Relaxed point defects in Bi3PtGe2O11 (Pnnn)

Each is one defect in a periodic cell, named by the atoms that it adds and removes. Nearby atoms may have rearranged, and its site needn't be the most stable one. Unless it was free, the lattice is the bulk crystal's, which may come from another functional.

One O vacancy (Bi12Ge8O43Pt4), relaxed in r2SCAN:
67
Lattice="0 0 -9.172 0 -9.2375 0 -9.3266 0 0" pbc="T T T"
Bi -4.591 -4.611 -9.157
Bi -0.072 -0.008 -9.157
O -5.512 -2.356 -8.85
O -8.478 -2.263 -8.85
O -2.296 -8.876 -8.322
Ge -2.332 -6.928 -8.289
O -2.368 -4.981 -8.322
O -2.332 -2.309 -8.12
Bi -5.645 -8.171 -8.002
Bi -8.345 -5.685 -8.002
O -7.929 -7.87 -7.851
O -6.061 -5.986 -7.851
O -3.61 -6.937 -6.898
O -1.054 -6.92 -6.898
O -0.398 -3.85 -6.855
O -4.265 -3.846 -6.911
Ge -2.326 -3.743 -6.872
Pt -8.449 -2.314 -6.86
Pt -5.541 -2.304 -6.86
Ge -2.337 -0.875 -6.872
O -4.266 -0.769 -6.855
O -0.399 -0.773 -6.911
O -6.987 -3.677 -6.846
O -7.003 -0.942 -6.846
O -6.056 -7.837 -5.836
O -7.934 -6.02 -5.836
Bi -8.305 -8.264 -5.74
Bi -5.685 -5.592 -5.74
O -2.332 -2.309 -5.634
Ge -2.332 -6.928 -5.498
O -2.35 -8.867 -5.447
O -2.313 -4.989 -5.447
O -8.462 -2.343 -4.863
O -5.528 -2.276 -4.863
Bi -4.618 -9.232 -4.569
Bi -0.046 -4.624 -4.569
O -3.806 -6.962 -4.297
O -0.857 -6.894 -4.297
O -7.02 -4.296 -3.74
Ge -6.995 -2.309 -3.661
O -6.97 -0.323 -3.74
Bi -3.581 -3.538 -3.561
Bi -1.082 -1.08 -3.561
O -1.374 -3.262 -3.224
O -3.289 -1.357 -3.224
O -5.101 -8.439 -2.421
O -8.889 -5.418 -2.421
O -8.904 -8.494 -2.334
O -2.338 -8.267 -2.281
Pt -3.8 -6.918 -2.306
Pt -0.864 -6.939 -2.306
O -2.325 -5.589 -2.281
O -5.086 -5.362 -2.334
O -8.246 -2.297 -2.271
O -5.744 -2.322 -2.271
Ge -7.003 -8.582 -2.201
Ge -6.987 -5.275 -2.201
O -6.995 -6.928 -1.477
O -3.275 -3.256 -1.344
O -1.388 -1.363 -1.344
Bi -1.077 -3.526 -1.014
Bi -3.587 -1.093 -1.014
Ge -6.995 -2.309 -0.861
O -7.022 -4.235 -0.759
O -6.968 -0.383 -0.759
O -0.846 -6.953 -0.309
O -3.817 -6.903 -0.309
